Relaxed structures from a DFT study of Sn in place of Nb at the 180° domain wall on (11-20) in R3c LiNbO3

They can include metastable forms and reference structures, such as a clean host or a free molecule. Learned potentials proposed many of the starting structures, and made any amorphous part.

The defect with the wall at one place (Li44Nb43O132Sn, charge -1), relaxed in r2SCAN+rVV10:
220
Lattice="9.2254 2.9541 0 -9.2254 5.9081 0 4.6119 1.4767 28.1051" pbc="T T T"
O -1.588 2.265 0.3
O 3.037 4.902 0.347
O -6.202 5.217 0.302
O -1.591 7.851 0.328
O 3.131 2.05 0.622
O -1.484 5.004 0.624
Nb 4.086 3.538 1.245
Nb -0.55 6.516 1.225
Nb -2.822 3.511 1.303
Li 0.168 3.58 1.333
Li 7.036 3.574 1.28
Nb -7.435 6.468 1.306
Li -4.435 6.524 1.328
Li 2.41 6.533 1.297
O 5.452 4.989 1.969
O 0.834 7.945 1.962
O 5.434 2.273 2.211
O 0.821 5.233 2.211
O 0.865 1.935 2.269
O -3.748 4.888 2.271
O -1.437 3.4 2.826
O -6.05 6.353 2.827
O 3.163 3.758 2.924
O -1.452 6.712 2.921
O 7.767 3.514 3.155
O 3.155 6.468 3.159
Nb -0.541 2.038 3.828
Li 2.469 2.08 3.812
Nb -5.148 4.99 3.826
Li -2.138 5.031 3.809
Nb 1.754 4.994 3.827
Li 4.741 4.985 3.847
Nb -2.849 7.946 3.838
Li 0.131 7.935 3.843
O 0.858 3.496 4.508
O -3.754 6.452 4.51
O 0.859 0.779 4.737
O -3.754 3.735 4.74
O 5.5 3.4 4.83
O 0.888 6.355 4.83
O 3.195 4.878 5.384
O -1.418 7.832 5.382
O -1.449 2.256 5.472
O -6.061 5.211 5.473
O 3.164 2.021 5.702
O -1.448 4.974 5.704
Nb -2.852 3.525 6.397
Nb 4.065 3.519 6.374
Li 7.046 3.512 6.366
Li 0.158 3.556 6.4
Nb -7.456 6.471 6.387
Li -4.454 6.507 6.409
Nb -0.543 6.47 6.376
Li 2.438 6.463 6.367
O 5.461 4.99 7.055
O 0.848 7.946 7.054
O 5.468 2.279 7.289
O 0.856 5.234 7.289
O 0.867 1.924 7.384
O -3.749 4.877 7.388
O -1.445 3.414 7.94
O -6.058 6.371 7.939
O 3.127 3.751 8.003
O -1.484 6.706 8.002
O 7.753 3.513 8.243
O 3.139 6.471 8.249
Nb -0.519 2.032 8.909
Li 2.48 2.09 8.886
Nb -5.153 4.996 8.935
Li -2.146 5.047 8.879
Li 4.732 5.062 8.919
Li 0.12 8.011 8.922
Nb 6.386 2.065 8.967
Nb 1.776 5.016 8.97
O 0.818 3.531 9.591
O -3.794 6.484 9.588
O 5.34 3.424 9.87
O 9.935 3.75 9.91
O 0.73 6.378 9.871
O 5.32 6.703 9.912
O 3.063 4.867 10.498
O 7.652 5.18 10.537
O -1.552 7.818 10.499
O 3.028 8.149 10.546
O 2.945 2.13 10.834
O -1.659 5.074 10.821
Nb 1.984 0.659 11.492
Nb -2.602 3.583 11.461
Nb 4.305 3.603 11.516
Li 8.266 3.553 11.514
Li -3.309 6.506 11.535
Li 3.651 6.508 11.502
Nb -0.309 6.553 11.511
Li 1.281 3.546 11.553
O 5.251 5.09 12.166
O 0.633 8.039 12.168
O 0.632 1.883 12.429
O -3.966 4.853 12.401
O 5.227 2.233 12.462
O 0.614 5.189 12.469
O 2.916 3.724 13.029
O -1.7 6.672 13.025
O -1.683 3.376 13.119
O -6.306 6.323 13.136
O 7.543 3.609 13.37
O 2.936 6.571 13.365
Li 3.625 2.085 14.031
Li -0.984 5.043 14.021
Nb 2.029 5.081 14.047
Nb -2.588 8.028 14.044
Li 1.352 8.035 14.043
Nb 4.348 8.011 14.045
Li 5.969 5.079 14.068
Nb 8.919 5.073 14.103
O 0.625 3.629 14.709
O -3.995 6.577 14.702
O 5.23 3.382 14.929
O 0.634 6.353 14.933
O 9.833 3.719 15.045
O 5.225 6.666 15.009
O 7.518 5.202 15.592
O 2.918 8.139 15.607
O 2.928 4.86 15.678
O -1.687 7.812 15.678
O 2.922 2.142 15.924
O -1.655 5.102 15.913
Li 1.349 3.565 16.602
Nb 4.362 3.567 16.604
Li 8.208 3.586 16.621
Li -3.284 6.517 16.6
Nb -0.255 6.525 16.598
Li 3.674 6.532 16.591
Nb 6.631 6.596 16.645
Nb 2.046 9.483 16.594
O 5.242 5.078 17.255
O 0.622 8.047 17.261
O 5.266 7.797 17.422
O 9.848 4.849 17.504
O 5.254 2.239 17.567
O 0.633 5.191 17.576
O 2.934 3.697 18.162
O -1.658 6.669 18.163
O 7.556 6.336 18.252
O 2.925 9.314 18.25
O 7.53 3.626 18.532
O 2.924 6.546 18.484
Li 3.68 2.089 19.18
Li -0.93 5.029 19.166
Nb 2.048 5.021 19.166
Li 5.956 5.021 19.152
Nb 8.954 5.001 19.152
Nb -2.589 7.937 19.197
Li 1.305 7.984 19.156
Sn 4.279 7.997 19.16
O 0.618 3.606 19.8
O -3.953 6.65 19.847
O 5.235 3.402 20.081
O 0.623 6.323 20.07
O 9.871 3.698 20.157
O 5.274 6.593 20.21
O 2.925 4.85 20.815
O 7.588 5.177 20.762
O -1.645 7.825 20.823
O 2.943 8.126 20.77
O 2.924 2.139 21.063
O -1.669 5.095 21.065
Nb 6.627 6.526 21.636
Li 1.338 3.564 21.711
Nb 4.363 3.579 21.729
Li 8.288 3.566 21.728
Li -3.281 6.523 21.716
Nb -0.254 6.532 21.724
Li 3.677 6.508 21.725
Nb 2.059 9.48 21.726
O 5.236 5.081 22.422
O 0.637 8.046 22.397
O 9.851 4.849 22.64
O 5.223 2.222 22.716
O 0.616 5.182 22.712
O 5.246 7.82 22.658
O 2.912 3.72 23.281
O -1.691 6.673 23.28
O 7.531 6.319 23.384
O 2.934 9.304 23.392
O 7.547 3.608 23.61
O 2.932 6.578 23.611
Nb 8.907 5.124 24.242
Li 3.658 2.129 24.275
Li -0.982 5.072 24.26
Nb 2.037 5.069 24.269
Li 5.936 5.058 24.286
Nb -2.576 8.017 24.269
Li 1.303 8.004 24.294
Nb 4.34 8.03 24.278
O 0.631 3.618 24.948
O -3.981 6.566 24.959
O 5.236 3.366 25.189
O 0.62 6.319 25.188
O 9.821 3.737 25.293
O 5.22 6.673 25.3
O 2.96 4.847 25.906
O 7.532 5.184 25.859
O -1.655 7.796 25.907
O 2.915 8.141 25.85
O 12.169 5.096 26.15
O 7.554 8.04 26.154
Li 1.357 3.545 26.813
Li 8.222 3.55 26.767
Nb 11.193 3.608 26.761
Li -3.257 6.493 26.817
Li 3.612 6.504 26.78
Nb 6.613 6.55 26.812
Nb 4.32 3.579 26.857
Nb -0.297 6.533 26.858
O 5.261 5.074 27.494
O 0.645 8.026 27.489
O 5.355 2.224 27.775
O 9.982 4.87 27.823
O 0.741 5.176 27.776
O 5.367 7.817 27.82

The defect with the wall at one place (Li44Nb43O132Sn, charge -1), relaxed in r2SCAN+rVV10:
220
Lattice="9.2254 2.9541 0 -9.2254 5.9081 0 4.6119 1.4767 28.1051" pbc="T T T"
O -1.564 2.247 0.28
O 3.062 4.892 0.328
O -6.175 5.208 0.282
O -1.549 7.847 0.328
O 3.157 2.044 0.609
O -1.452 4.999 0.614
Nb 4.097 3.538 1.246
Nb -0.511 6.492 1.246
Nb -2.772 3.508 1.348
Li 0.197 3.567 1.338
Li 7.06 3.57 1.29
Nb -7.419 6.475 1.293
Li -4.418 6.521 1.324
Li 2.449 6.53 1.286
O 0.864 7.94 1.95
O 5.474 4.976 1.953
O 0.886 1.934 2.244
O 5.458 2.27 2.199
O 0.848 5.23 2.197
O -3.723 4.885 2.252
O -1.402 3.381 2.81
O -6.027 6.352 2.803
O 3.182 3.751 2.916
O -1.426 6.706 2.917
O 3.174 6.46 3.145
O 7.787 3.5 3.154
Nb 6.382 2.048 3.834
Li 2.486 2.06 3.818
Nb -5.146 4.995 3.826
Li -2.11 5.023 3.813
Nb 1.77 5.008 3.835
Li 4.761 4.987 3.831
Li 0.175 7.951 3.844
Nb -0.486 1.99 3.863
O 0.871 3.509 4.494
O -3.737 6.447 4.492
O 0.888 0.798 4.719
O -3.74 3.723 4.712
O 5.507 3.396 4.824
O 0.886 6.353 4.826
O 3.196 4.895 5.388
O -6.051 5.206 5.446
O -1.422 7.844 5.392
O -1.433 2.269 5.463
O 3.184 2.036 5.683
O -1.443 4.981 5.709
Nb -2.864 3.545 6.379
Nb 4.057 3.538 6.377
Li 0.134 3.552 6.377
Li 7.082 3.552 6.394
Li -4.48 6.517 6.38
Nb -0.551 6.494 6.381
Li 2.477 6.5 6.388
Nb 1.794 0.592 6.469
O 5.494 4.98 7.04
O 0.863 7.931 7.04
O 0.831 1.94 7.342
O 5.494 2.268 7.29
O -3.749 4.9 7.334
O 0.84 5.201 7.282
O -1.451 3.418 7.946
O -6.08 6.433 7.894
O 3.184 3.715 8.024
O -1.43 6.702 8.034
O 7.801 3.512 8.306
O 3.147 6.375 8.256
Nb 6.372 2.096 8.94
Sn -5.085 5.028 8.943
Li -2.112 5.042 8.949
Li 4.741 5.028 8.925
Nb 1.783 5.09 8.909
Li 0.128 7.996 8.938
Nb -0.534 2.116 8.954
Li 2.465 2.097 8.953
O 0.89 3.492 9.572
O -3.731 6.479 9.62
O 5.485 3.42 9.944
O 10.089 3.737 9.852
O 0.853 6.358 9.941
O 5.493 6.665 9.853
O 3.165 4.878 10.537
O -1.439 7.833 10.527
O 7.796 5.223 10.6
O 3.152 8.182 10.68
O 3.177 2.038 10.849
O -1.428 4.978 10.844
Li 0.21 3.535 11.482
Nb 4.057 3.55 11.502
Li 7.069 3.551 11.502
Li -4.48 6.495 11.513
Nb -0.552 6.499 11.507
Li 2.477 6.508 11.507
Nb 6.371 6.497 11.51
Nb 1.79 9.383 11.46
O 5.495 4.977 12.181
O 0.848 7.925 12.192
O 5.491 2.259 12.426
O 0.88 5.215 12.426
O 0.9 1.916 12.512
O -3.726 4.887 12.496
O -1.417 3.399 13.06
O -6.032 6.36 13.094
O 3.187 3.736 13.175
O -1.442 6.673 13.171
O 7.793 3.49 13.395
O 3.187 6.449 13.401
Li 2.45 2.038 14.037
Nb 8.725 4.998 13.998
Li -2.159 4.99 14.059
Nb 1.78 4.998 14.062
Li 4.791 5.032 14.074
Nb -2.837 7.946 14.06
Li 0.177 7.982 14.084
Nb 4.069 7.968 14.059
O 0.874 3.509 14.735
O -3.745 6.457 14.739
O 10.1 3.742 14.984
O 5.497 6.705 14.968
O 5.501 3.395 15.075
O 0.892 6.354 15.078
O 3.189 4.885 15.641
O -1.422 7.837 15.633
O 7.785 5.235 15.675
O 3.157 8.173 15.703
O 3.166 2.028 15.937
O -1.442 4.987 15.935
Nb 4.111 3.513 16.591
Nb 11.018 3.534 16.643
Li 0.151 3.565 16.588
Li 7.138 3.57 16.55
Li -4.461 6.519 16.6
Nb -0.501 6.471 16.594
Li 2.498 6.518 16.569
Nb 6.436 6.454 16.61
O 5.47 4.989 17.27
O 0.849 7.952 17.283
O 5.352 2.25 17.604
O 9.989 4.893 17.566
O 0.743 5.208 17.602
O 5.388 7.831 17.556
O 3.074 3.694 18.233
O 7.705 6.325 18.194
O -1.541 6.649 18.232
O 3.095 9.279 18.192
O 7.597 3.588 18.513
O 2.983 6.543 18.517
Nb 2.029 5.053 19.139
Nb -2.587 8.011 19.135
Li 3.685 2.054 19.186
Li -0.931 5.014 19.183
Li 5.936 5.028 19.218
Nb 8.935 5.084 19.194
Li 1.338 7.977 19.225
Nb 4.346 8.029 19.164
O 0.662 3.605 19.859
O -3.949 6.555 19.854
O 5.287 3.366 20.099
O 0.672 6.319 20.101
O 9.861 3.705 20.163
O 5.248 6.656 20.164
O 7.548 5.193 20.72
O 2.94 8.149 20.716
O 2.948 4.84 20.814
O -1.665 7.792 20.813
O 2.954 2.128 21.049
O -1.658 5.079 21.049
Li 1.371 3.603 21.738
Nb 4.351 3.596 21.732
Li 8.259 3.562 21.704
Li 3.646 6.519 21.694
Li -3.247 6.561 21.736
Nb -0.266 6.554 21.729
Nb 6.647 6.554 21.716
Nb 2.044 9.498 21.705
O 5.252 5.096 22.401
O 0.639 8.051 22.399
O 9.865 4.861 22.632
O 5.252 7.814 22.631
O 5.222 2.238 22.718
O 0.609 5.192 22.72
O 2.916 3.717 23.273
O -1.697 6.67 23.271
O 7.557 6.338 23.366
O 2.945 9.29 23.364
O 7.559 3.621 23.595
O 2.945 6.573 23.593
Li 3.674 2.131 24.257
Li 5.948 5.036 24.291
Li -0.939 5.09 24.262
Nb 2.041 5.079 24.267
Nb 8.958 5.08 24.274
Nb -2.562 8.031 24.278
Li 1.328 7.993 24.294
Nb 4.339 8.036 24.277
O 0.649 3.603 24.949
O -3.963 6.557 24.945
O 5.254 3.358 25.178
O 0.643 6.313 25.181
O 9.853 3.717 25.277
O 5.241 6.672 25.277
O 7.552 5.181 25.835
O 2.94 8.135 25.833
O 2.984 4.843 25.891
O -1.629 7.792 25.891
O 12.191 5.08 26.136
O 7.584 8.034 26.142
Li 1.383 3.543 26.825
Li 8.248 3.536 26.77
Nb 11.238 3.604 26.8
Li -3.217 6.492 26.808
Li 3.627 6.5 26.775
Nb 6.626 6.556 26.797
Nb 4.332 3.577 26.86
Nb -0.256 6.505 26.88
O 5.286 5.066 27.481
O 0.675 8.021 27.479
O 5.381 2.215 27.757
O 10.006 4.852 27.805
O 0.784 5.174 27.776
O 5.394 7.808 27.802

The defect with the wall at one place (Li44Nb43O132Sn, charge -1), relaxed in r2SCAN+rVV10:
220
Lattice="9.2254 2.9541 0 -9.2254 5.9081 0 4.6119 1.4767 28.1051" pbc="T T T"
O -1.581 2.254 0.289
O 3.046 4.891 0.332
O -6.195 5.209 0.289
O -1.566 7.846 0.333
O 3.143 2.043 0.617
O -1.468 4.997 0.617
Nb 4.09 3.535 1.246
Nb -0.522 6.488 1.247
Nb -2.812 3.513 1.312
Li 0.183 3.567 1.331
Li 7.046 3.572 1.294
Nb -7.424 6.465 1.307
Li -4.426 6.522 1.335
Li 2.437 6.524 1.292
O 5.46 4.983 1.958
O 0.848 7.938 1.959
O 5.451 2.273 2.204
O 0.837 5.226 2.203
O 0.876 1.931 2.26
O -3.734 4.885 2.259
O -1.423 3.388 2.817
O -6.037 6.344 2.815
O 3.17 3.745 2.917
O -1.442 6.7 2.916
O 7.783 3.504 3.152
O 3.169 6.457 3.151
Nb -0.522 2.023 3.834
Li 2.479 2.061 3.816
Nb -5.146 4.982 3.839
Li -2.135 5.02 3.812
Nb 1.769 4.992 3.839
Li 4.754 4.986 3.843
Nb -2.843 7.947 3.84
Li 0.147 7.943 3.849
O 0.864 3.497 4.505
O -3.748 6.449 4.5
O 0.873 0.783 4.731
O -3.739 3.732 4.728
O 5.506 3.4 4.819
O 0.894 6.353 4.82
O 3.201 4.874 5.375
O -1.411 7.826 5.376
O -1.444 2.248 5.465
O -6.054 5.2 5.462
O 3.176 2.015 5.698
O -1.438 4.969 5.695
Nb 1.762 0.584 6.416
Nb -2.835 3.518 6.392
Li 0.162 3.543 6.422
Nb 4.074 3.512 6.376
Li 7.069 3.509 6.376
Li -4.458 6.509 6.401
Nb -0.535 6.463 6.377
Li 2.439 6.469 6.367
O 5.466 4.99 7.045
O 0.852 7.94 7.045
O 5.479 2.281 7.278
O 0.863 5.232 7.282
O 0.869 1.92 7.383
O -3.741 4.881 7.366
O -1.439 3.407 7.93
O -6.05 6.359 7.929
O 3.133 3.745 7.996
O -1.478 6.699 7.998
O 3.147 6.463 8.238
O 7.763 3.507 8.253
Li 2.452 2.081 8.883
Nb -5.117 4.974 8.914
Li -2.128 5.029 8.889
Li 4.753 5.056 8.917
Li 0.134 8.029 8.909
Nb -0.561 2.047 8.984
Nb 6.401 2.063 8.96
Nb 1.787 5.016 8.969
O 0.821 3.527 9.581
O -3.786 6.482 9.575
O 5.344 3.419 9.859
O 9.958 3.751 9.9
O 0.743 6.384 9.86
O 5.348 6.698 9.873
O 3.061 4.862 10.494
O -1.555 7.809 10.505
O 3.051 8.129 10.538
O 7.637 5.179 10.553
O 2.953 2.122 10.828
O -1.624 5.072 10.812
Li 1.309 3.538 11.538
Nb 4.321 3.588 11.508
Nb -2.654 3.664 11.531
Nb -7.213 6.531 11.46
Li -3.311 6.524 11.528
Nb -0.3 6.543 11.501
Li 3.64 6.483 11.505
Li 8.208 3.532 11.55
O 5.247 5.085 12.157
O 0.642 8.038 12.154
O -3.935 4.855 12.348
O 0.648 1.876 12.411
O 5.256 2.242 12.452
O 0.633 5.187 12.466
O 2.928 3.705 13.034
O -1.665 6.674 13.038
O -1.674 3.36 13.136
O -6.311 6.344 13.136
O 7.538 3.614 13.42
O 2.936 6.539 13.37
Li 3.647 2.078 14.049
Li -0.954 5.019 14.043
Nb 2.023 5.04 14.049
Li 5.958 5.049 14.049
Nb 8.935 5.016 14.042
Li 1.309 8.019 14.041
Nb -2.613 7.953 14.088
Sn 4.256 8.008 14.071
O 0.612 3.611 14.69
O -3.959 6.656 14.74
O 5.237 3.412 14.961
O 0.626 6.335 14.953
O 9.853 3.709 15.056
O 5.264 6.605 15.104
O 7.574 5.175 15.647
O 2.909 4.841 15.697
O -1.66 7.82 15.71
O 2.919 8.117 15.666
O 2.926 2.137 15.948
O -1.666 5.098 15.95
Nb 6.63 6.53 16.536
Li 1.326 3.574 16.59
Nb 4.356 3.581 16.61
Li 8.276 3.569 16.61
Li -3.287 6.531 16.598
Nb -0.258 6.536 16.609
Li 3.67 6.501 16.61
Nb 2.046 9.487 16.614
O 5.217 5.088 17.302
O 0.619 8.052 17.286
O 9.85 4.865 17.522
O 5.245 7.835 17.54
O 5.222 2.233 17.602
O 0.616 5.193 17.598
O 2.914 3.717 18.177
O -1.69 6.668 18.177
O 7.513 6.313 18.267
O 2.915 9.3 18.279
O 7.54 3.61 18.504
O 2.926 6.579 18.505
Li -1.002 5.036 19.146
Nb 8.931 5.094 19.141
Li 3.638 2.103 19.165
Nb 2.039 5.059 19.158
Li 5.954 5.081 19.155
Nb -2.574 8.007 19.159
Li 1.32 8.032 19.175
Nb 4.348 8.018 19.162
O 0.604 3.639 19.831
O -4.006 6.585 19.842
O 5.225 3.396 20.072
O 0.612 6.352 20.072
O 9.817 3.744 20.171
O 5.213 6.678 20.175
O 7.519 5.196 20.749
O 2.902 8.153 20.74
O 2.917 4.87 20.814
O -1.698 7.82 20.815
O 2.912 2.153 21.056
O -1.701 5.1 21.057
Li 1.335 3.585 21.724
Nb 4.341 3.587 21.717
Li 8.259 3.583 21.703
Li -3.279 6.538 21.729
Nb -0.275 6.539 21.717
Li 3.639 6.538 21.714
Nb 6.644 6.535 21.722
Nb 2.02 9.496 21.702
O 5.221 5.104 22.397
O 0.604 8.057 22.391
O 9.833 4.872 22.644
O 5.219 7.821 22.639
O 5.211 2.241 22.707
O 0.597 5.193 22.708
O 2.901 3.727 23.273
O -1.714 6.68 23.273
O 7.531 6.352 23.385
O 2.914 9.301 23.373
O 7.533 3.629 23.604
O 2.918 6.582 23.604
Li 3.646 2.133 24.26
Li 5.918 5.045 24.292
Li -0.964 5.092 24.265
Nb 2.03 5.074 24.271
Nb 8.938 5.083 24.28
Nb -2.582 8.031 24.271
Li 1.308 7.999 24.283
Nb 4.319 8.042 24.274
O -3.987 6.57 24.946
O 0.629 3.614 24.951
O 5.23 3.364 25.18
O 0.617 6.319 25.18
O 9.833 3.723 25.287
O 5.219 6.682 25.285
O 7.53 5.182 25.845
O 2.918 8.137 25.844
O 2.963 4.845 25.897
O -1.651 7.798 25.897
O 12.172 5.085 26.145
O 7.56 8.041 26.145
Li 1.364 3.541 26.815
Li 8.229 3.545 26.775
Nb 11.225 3.601 26.804
Li -3.248 6.495 26.811
Li 3.618 6.5 26.772
Nb 6.61 6.557 26.8
Nb 4.322 3.573 26.863
Nb -0.288 6.526 26.862
O 5.266 5.07 27.483
O 0.654 8.024 27.485
O 5.367 2.221 27.77
O 9.989 4.858 27.81
O 0.755 5.176 27.77
O 5.378 7.813 27.81

The defect with the wall at one place (Li44Nb43O132Sn, charge -1), relaxed in r2SCAN+rVV10:
220
Lattice="9.2254 2.9541 0 -9.2254 5.9081 0 4.6119 1.4767 28.1051" pbc="T T T"
O -1.583 2.255 0.289
O 3.037 4.894 0.334
O -6.196 5.209 0.289
O -1.573 7.848 0.336
O 3.144 2.046 0.62
O -1.468 5 0.62
Nb 4.083 3.546 1.239
Nb -0.527 6.497 1.242
Nb -2.808 3.513 1.311
Li 0.184 3.571 1.332
Li 7.042 3.574 1.293
Nb -7.42 6.466 1.312
Li -4.429 6.527 1.334
Li 2.432 6.527 1.292
O 5.462 4.984 1.959
O 0.85 7.937 1.96
O 5.448 2.273 2.21
O 0.835 5.226 2.21
O 0.882 1.935 2.256
O -3.73 4.889 2.256
O -1.418 3.387 2.815
O -6.031 6.34 2.815
O 3.18 3.75 2.926
O -1.432 6.704 2.926
O 7.786 3.499 3.155
O 3.173 6.452 3.156
Nb -0.518 2.023 3.831
Li 2.497 2.067 3.819
Nb -5.131 4.976 3.833
Li -2.117 5.021 3.821
Nb 1.77 4.992 3.834
Li 4.769 4.98 3.844
Nb -2.843 7.946 3.833
Li 0.155 7.934 3.845
O 0.877 3.488 4.502
O -3.735 6.443 4.501
O 0.886 0.769 4.723
O -3.725 3.724 4.724
O 5.513 3.39 4.835
O 0.901 6.343 4.835
O 3.202 4.873 5.398
O -1.41 7.827 5.399
O -1.426 2.242 5.457
O -6.037 5.197 5.458
O 3.198 2.014 5.707
O -1.415 4.968 5.708
Nb 1.776 0.581 6.4
Nb -2.833 3.532 6.401
Li 0.153 3.534 6.406
Nb 4.079 3.527 6.385
Li 7.077 3.527 6.378
Li -4.458 6.491 6.4
Nb -0.535 6.482 6.388
Li 2.459 6.483 6.378
O 5.494 4.972 7.05
O 0.883 7.925 7.05
O 5.499 2.256 7.296
O 0.886 5.21 7.3
O 0.9 1.925 7.354
O -3.717 4.88 7.353
O -1.405 3.38 7.916
O -6.017 6.335 7.918
O 3.179 3.715 8.034
O -1.432 6.668 8.036
O 7.804 3.478 8.258
O 3.189 6.439 8.258
Li 2.46 2.015 8.935
Nb 6.392 2.046 8.948
Nb -5.142 4.979 8.948
Li -2.148 4.968 8.934
Nb 1.781 4.99 8.949
Nb -0.537 2.024 8.963
Li 4.805 5.039 8.957
Li 0.194 7.994 8.956
O 0.853 3.511 9.604
O -3.756 6.466 9.599
O 10.11 3.768 9.829
O 5.496 6.715 9.815
O 5.489 3.403 9.932
O 0.883 6.353 9.94
O 3.18 4.887 10.501
O -1.435 7.84 10.506
O 7.749 5.21 10.552
O 3.135 8.17 10.552
O 3.169 2.034 10.802
O -1.444 4.985 10.804
Nb 4.114 3.521 11.474
Li 0.109 3.58 11.485
Li 7.083 3.562 11.498
Nb 11.03 3.552 11.543
Nb -0.502 6.474 11.467
Li 2.476 6.51 11.456
Nb 6.379 6.537 11.549
Li -4.459 6.555 11.479
O 5.434 5.019 12.14
O 0.837 7.958 12.133
O 0.728 1.938 12.416
O 5.377 2.291 12.449
O -3.846 4.927 12.38
O 0.734 5.215 12.466
O -1.542 3.377 13.05
O 3.064 3.68 13.108
O -6.175 6.382 13.056
O -1.526 6.663 13.111
O 7.561 3.607 13.436
O 2.943 6.512 13.387
Nb 1.991 5.003 14.029
Nb 8.884 5.008 14.049
Li 3.659 2.052 14.092
Li -0.941 4.988 14.071
Li 5.922 4.996 14.083
Nb -2.648 7.923 14.06
Li 1.268 7.951 14.095
Sn 4.239 7.978 14.059
O 0.63 3.596 14.697
O -3.935 6.622 14.737
O 5.268 3.382 14.995
O 9.866 3.702 15.037
O 0.649 6.307 14.989
O 5.275 6.591 15.084
O 7.578 5.188 15.626
O 2.909 8.116 15.647
O 2.912 4.819 15.709
O -1.66 7.806 15.714
O 2.943 2.122 15.95
O -1.663 5.087 15.952
Nb 6.615 6.546 16.544
Li 1.322 3.596 16.59
Nb 4.341 3.6 16.615
Li 8.251 3.556 16.602
Li 3.633 6.489 16.598
Li -3.287 6.555 16.607
Nb -0.276 6.555 16.611
Nb 2.037 9.49 16.603
O 5.219 5.094 17.308
O 0.615 8.059 17.291
O 9.849 4.868 17.514
O 5.244 7.835 17.529
O 5.206 2.24 17.623
O 0.598 5.2 17.62
O 2.903 3.71 18.188
O -1.706 6.664 18.185
O 7.512 6.308 18.259
O 2.911 9.29 18.271
O 7.538 3.609 18.503
O 2.924 6.575 18.503
Li -0.997 5.037 19.139
Nb 8.931 5.09 19.136
Li 3.635 2.098 19.155
Nb 2.026 5.059 19.152
Li 5.953 5.081 19.158
Nb -2.587 8.01 19.155
Li 1.321 8.033 19.171
Nb 4.34 8.019 19.158
O 0.595 3.634 19.836
O -4.016 6.581 19.844
O 5.222 3.401 20.079
O 0.609 6.359 20.078
O 9.815 3.742 20.169
O 5.209 6.68 20.171
O 7.514 5.197 20.745
O 2.899 8.152 20.738
O 2.904 4.868 20.817
O -1.71 7.818 20.818
O 2.909 2.15 21.056
O -1.704 5.099 21.056
Li 1.328 3.592 21.723
Nb 4.33 3.593 21.716
Li 8.248 3.581 21.7
Li -3.284 6.545 21.727
Nb -0.283 6.544 21.715
Li 3.629 6.534 21.711
Nb 6.639 6.535 21.716
Nb 2.015 9.495 21.7
O 5.212 5.109 22.396
O 0.596 8.062 22.392
O 9.83 4.875 22.644
O 5.215 7.825 22.64
O 5.202 2.246 22.711
O 0.589 5.198 22.712
O 2.891 3.727 23.275
O -1.723 6.68 23.276
O 7.526 6.351 23.384
O 2.909 9.3 23.374
O 7.528 3.631 23.605
O 2.914 6.584 23.605
Li 3.641 2.137 24.259
Li 5.909 5.046 24.287
Li -0.967 5.094 24.262
Nb 2.023 5.076 24.271
Nb 8.931 5.087 24.275
Nb -2.589 8.032 24.27
Li 1.299 8.001 24.28
Nb 4.312 8.047 24.269
O -3.994 6.572 24.948
O 0.621 3.615 24.952
O 5.225 3.369 25.181
O 0.612 6.322 25.181
O 9.828 3.726 25.289
O 5.213 6.684 25.287
O 7.526 5.183 25.849
O 2.914 8.138 25.848
O 2.957 4.844 25.897
O -1.657 7.799 25.897
O 12.169 5.086 26.147
O 7.556 8.041 26.146
Li 1.364 3.545 26.814
Li 8.221 3.543 26.774
Nb 11.218 3.602 26.797
Li -3.249 6.5 26.812
Li 3.609 6.498 26.771
Nb 6.601 6.559 26.791
Nb 4.322 3.572 26.864
Nb -0.291 6.527 26.863
O 5.261 5.072 27.485
O 0.649 8.027 27.486
O 5.367 2.224 27.772
O 9.988 4.862 27.816
O 0.754 5.178 27.771
O 5.375 7.817 27.816
